Relaxed structures from a DFT study of the asymmetric 96° grain boundary (3 -2 5)/(-4 1 -5) in MnP-type NiSi

They can include metastable forms and reference structures, such as a clean host or a free molecule. Learned potentials proposed many of the starting structures, and made any amorphous part.

A form of the boundary (158 Ni and 158 Si atoms), relaxed in r2SCAN:
316
Lattice="8.2657 0 0.0063 2.2569 14.1438 0.0061 -3.7912 1.1377 32.5224" pbc="T T T"
Si 1.443 4.036 0.089
Si 6.248 8.702 0.058
Ni 4.189 7.813 0.349
Ni 8.374 7.871 0.4
Ni 3.939 12.066 0.416
Ni 8.133 12.128 0.473
Si 0.382 1.69 0.765
Si 6.063 11.24 0.779
Si 5.798 0.33 0.885
Si 3.241 9.848 0.937
Ni 3.501 3.682 1.248
Ni 6.008 13.578 1.177
Ni 10.155 13.617 1.225
Ni 7.691 3.726 1.288
Si 2.16 7.502 1.508
Si 5.632 2.855 1.629
Si 7.605 6.082 1.652
Si 2.818 1.464 1.772
Ni 1.453 5.238 2.01
Ni 5.537 5.207 1.964
Ni 5.297 9.49 2.067
Ni 9.49 9.528 2.137
Si 3.977 13.29 2.274
Si 7.42 8.647 2.426
Si 4.59 7.241 2.529
Si 9.37 11.899 2.553
Ni 7.308 11.023 2.781
Ni 4.875 1.115 2.912
Ni 3.215 11.047 2.868
Ni 0.797 1.111 2.989
Si 3.506 4.916 3.129
Si 6.987 0.241 3.335
Si 0.664 3.468 3.308
Si 6.387 13.083 3.468
Ni 6.872 2.58 3.67
Ni 2.8 2.656 3.702
Ni 6.646 6.841 3.652
Ni 2.549 6.969 3.68
Si 0.497 6.013 4
Si 5.3 10.738 3.996
Si 5.891 4.597 4.164
Si 2.491 9.331 4.19
Ni 8.734 8.349 4.416
Ni 4.614 8.492 4.404
Ni 4.288 12.807 4.429
Ni 8.413 12.646 4.612
Si 4.788 2.186 4.942
Si 7.85 10.37 4.909
Si 2.318 11.836 5.044
Si 2.104 0.898 5.063
Ni 7.944 4.291 5.301
Ni 3.87 4.363 5.297
Ni 2.257 14.105 5.351
Si 6.681 8.028 5.515
Si 3.752 6.713 5.623
Si 1.811 3.492 5.685
Ni 6.311 13.963 5.706
Si 7.378 1.984 5.851
Ni 1.686 5.867 5.965
Ni 5.89 5.76 6.112
Ni 5.87 10.05 6.159
Ni 1.656 10.051 6.251
Si 3.789 9.383 6.468
Si 4.773 12.096 6.478
Si 7.177 11.951 6.571
Si 0.767 7.905 6.717
Si 8.892 13.663 6.917
Ni 5.423 1.482 7.027
Ni 1.229 1.675 7.007
Si 4.912 3.754 7.226
Si 8.028 5.595 7.217
Ni 7.121 3.274 7.63
Ni 2.625 12.414 7.554
Ni 6.977 7.668 7.695
Ni 2.812 7.788 7.667
Si 3.344 0.735 7.764
Si 4.78 6.886 7.75
Si 2.413 3.234 8.127
Si 7.184 9.992 8.293
Ni 8.58 11.753 8.271
Ni 1.859 5.469 8.462
Ni 5.082 9.259 8.614
Ni 6.021 5.269 8.657
Ni 0.995 9.253 8.661
Si 4.54 11.821 8.83
Si 3.395 14.208 8.768
Si 6.464 1.378 9.025
Ni 4.358 2.434 9.129
Si 0.128 4.307 9.194
Ni 0.324 2.116 9.33
Si 2.115 11.216 9.556
Ni 8.016 6.498 9.692
Si 2.99 8.744 9.734
Ni 3.825 6.524 9.757
Si 5.962 7.406 9.771
Ni 1.34 13.563 9.828
Si 7.407 12.719 9.926
Ni 5.396 13.662 9.883
Ni 6.589 3.433 10.364
Ni 2.389 3.662 10.364
Si 4.57 4.463 10.35
Ni 8.21 10.619 10.611
Si 1.761 5.936 10.683
Si 0.661 8.303 10.685
Ni 4.043 10.558 10.719
Si 6.128 9.663 10.824
Ni 5.271 0.675 10.98
Si 3.179 1.586 11.025
Ni 1.108 0.576 11.12
Si 0.394 2.843 11.44
Si 7.523 5.273 11.53
Ni 6.9 7.608 11.769
Ni 2.713 7.688 11.791
Ni 6.217 11.81 11.811
Ni 2.05 11.854 11.822
Si 4.175 12.725 11.787
Si 4.753 6.693 11.874
Si 1.271 14.093 12.02
Si 6.202 2.328 12.295
Ni 5.482 4.604 12.522
Si 3.343 3.74 12.559
Ni 1.289 4.662 12.572
Si 2.805 9.844 12.656
Ni 0.683 8.911 12.835
Ni 4.872 8.896 12.767
Si 8.263 11.187 12.819
Si 7.147 13.599 12.953
Ni 4.118 1.691 13.227
Si 2.015 0.78 13.268
Ni -0.061 1.661 13.326
Ni 3.435 5.877 13.645
Si 1.372 6.826 13.561
Ni 7.525 5.901 13.698
Si 5.837 10.677 13.809
Si 6.885 8.249 13.883
Si 2.973 12.038 14.029
Ni 5.106 12.918 13.987
Ni 0.901 12.961 14.011
Ni 2.063 2.905 14.409
Si 0.008 3.838 14.396
Ni 6.158 2.943 14.468
Si 5.455 5.229 14.695
Si 4.399 7.693 14.679
Ni 3.754 10.003 14.819
Ni 7.864 10.071 14.857
Si 1.647 9.085 14.968
Si -1.284 0.915 15.185
Ni 3.036 14.139 15.164
Ni 7.119 14.191 15.177
Si 4.085 2.287 15.422
Si 3.001 4.685 15.555
Ni 2.339 6.991 15.703
Si 0.206 6.074 15.848
Ni 6.418 7.029 15.766
Ni 1.739 11.262 15.935
Si 7.938 12.18 15.913
Ni 5.812 11.283 15.992
Si 5.068 13.534 16.183
Si 1.663 1.748 16.352
Ni 0.919 3.998 16.543
Si -1.207 3.101 16.622
Ni 4.992 4.019 16.599
Si 6.525 9.208 16.686
Ni 0.314 8.253 16.768
Ni 4.392 8.29 16.832
Si 3.73 10.597 16.98
Si 2.646 12.995 17.113
Ni -0.387 1.091 17.357
Ni 3.695 1.142 17.371
Si 8.015 14.366 17.35
Si 5.084 6.196 17.566
Ni -1.132 5.21 17.678
Ni 2.977 5.278 17.716
Si 1.277 10.052 17.84
Si 2.332 7.588 17.856
Si 6.724 11.444 18.139
Ni 0.574 12.338 18.067
Ni 4.668 12.377 18.126
Ni 5.83 2.32 18.523
Ni 1.626 2.364 18.548
Si 3.758 3.244 18.506
Si 0.894 4.605 18.726
Si -0.153 7.032 18.651
Ni -0.793 9.381 18.837
Ni 3.296 9.405 18.89
Si 5.359 8.456 18.973
Ni 6.793 13.62 19.209
Ni 2.614 13.591 19.308
Si 4.717 14.501 19.266
Si -0.416 1.682 19.582
Si -1.531 4.095 19.716
Ni 6.048 6.37 19.699
Ni 1.86 6.385 19.768
Si 3.927 5.438 19.879
Ni 5.443 10.619 19.963
Ni 1.249 10.678 20.013
Si 3.388 11.541 19.976
Si 0.529 12.953 20.24
Si 5.461 1.188 20.515
Si 2.557 2.557 20.748
Ni 4.681 3.427 20.713
Ni 0.515 3.472 20.724
Ni 4.018 7.594 20.744
Si 1.978 8.589 20.661
Ni -0.169 7.673 20.765
Si -0.792 10.009 21.005
Si 6.337 12.438 21.095
Ni 5.623 14.706 21.414
Si 3.552 13.695 21.509
Ni 1.46 14.606 21.555
Si 0.604 5.619 21.71
Ni 2.689 4.724 21.816
Si 6.071 6.979 21.849
Ni -1.478 4.663 21.924
Si 4.97 9.346 21.851
Si 2.162 10.819 22.184
Ni 4.342 11.62 22.171
Ni 0.142 11.848 22.171
Si -0.676 2.563 22.608
Ni 1.335 1.62 22.652
Ni 5.392 1.718 22.706
Si 3.741 6.538 22.801
Si 0.769 7.876 22.763
Ni -1.284 8.784 22.843
Ni 2.906 8.758 22.778
Si 4.616 4.065 22.979
Ni 6.408 13.166 23.205
Si 6.603 10.974 23.34
Ni 2.373 12.847 23.406
Si 0.268 13.904 23.51
Si 2.191 3.461 23.705
Si 3.337 1.073 23.767
Ni 1.65 6.022 23.921
Ni 5.736 6.028 23.874
Ni 0.71 10.012 23.878
Ni 4.873 9.813 24.073
Si -0.452 5.29 24.241
Ni -1.848 3.528 24.264
Si 4.318 12.047 24.407
Ni -0.245 7.614 24.84
Si 1.951 8.396 24.784
Si 3.388 14.546 24.77
Ni 3.92 7.494 24.868
Ni -0.389 12.007 24.905
Ni 4.106 2.867 24.981
Si -1.297 9.687 25.317
Si 1.82 11.527 25.309
Ni 5.503 13.606 25.528
Ni 1.309 13.799 25.508
Si -2.161 1.619 25.617
Si 5.965 7.376 25.818
Si -0.445 3.331 25.964
Si 1.958 3.185 26.057
Si 2.942 5.899 26.067
Ni 5.075 5.231 26.284
Ni 0.862 5.232 26.376
Ni 0.841 9.521 26.423
Ni 5.045 9.415 26.57
Si -0.646 13.297 26.684
Ni 0.421 1.318 26.829
Si 2.98 8.568 26.912
Si 4.921 11.79 26.85
Si 0.05 7.254 27.02
Ni 4.474 1.176 27.183
Ni 2.861 10.919 27.238
Ni -1.213 10.991 27.234
Si 4.413 3.446 27.491
Si 4.627 14.383 27.472
Si -1.118 4.912 27.626
Si 1.944 13.095 27.593
Ni -1.682 2.635 27.923
Ni 2.443 2.475 28.106
Ni 2.118 6.789 28.13
Ni -2.002 6.933 28.119
Si 4.241 5.95 28.345
Si 0.84 10.684 28.37
Si 1.432 4.543 28.539
Si 6.235 9.269 28.534
Ni 3.931 12.626 28.833
Ni 4.182 8.312 28.855
Ni 0.085 8.441 28.883
Ni -0.14 12.702 28.864
Si 0.345 2.199 29.067
Si 6.067 11.814 29.227
Si -0.256 15.04 29.2
Si 3.226 10.365 29.406
Ni 5.934 14.17 29.546
Ni 1.857 14.167 29.623
Ni 3.516 4.234 29.667
Ni -0.577 4.259 29.754
Si -2.639 3.382 29.982
Si 2.141 8.04 30.006
Si -0.689 6.634 30.108
Si 2.754 1.992 30.261
Ni -2.759 5.753 30.397
Ni 1.434 5.791 30.468
Ni 5.278 10.043 30.525
Ni 1.194 10.074 30.571
Si 3.913 13.818 30.763
Si -0.874 9.199 30.883
Si 1.099 12.426 30.906
Si 4.571 7.779 31.026
Ni -0.959 11.555 31.246
Ni -3.424 1.665 31.309
Ni 3.231 11.6 31.287
Ni 0.724 1.703 31.357
Si 3.49 5.434 31.598
Si 0.933 14.951 31.649
Si 0.668 4.042 31.756
Si 6.35 13.591 31.769
Ni -1.402 3.154 32.062
Ni 2.792 3.216 32.119
Ni -1.642 7.41 32.135
Ni 2.543 7.469 32.186
Si 5.289 11.245 32.446
Si 0.483 6.579 32.476
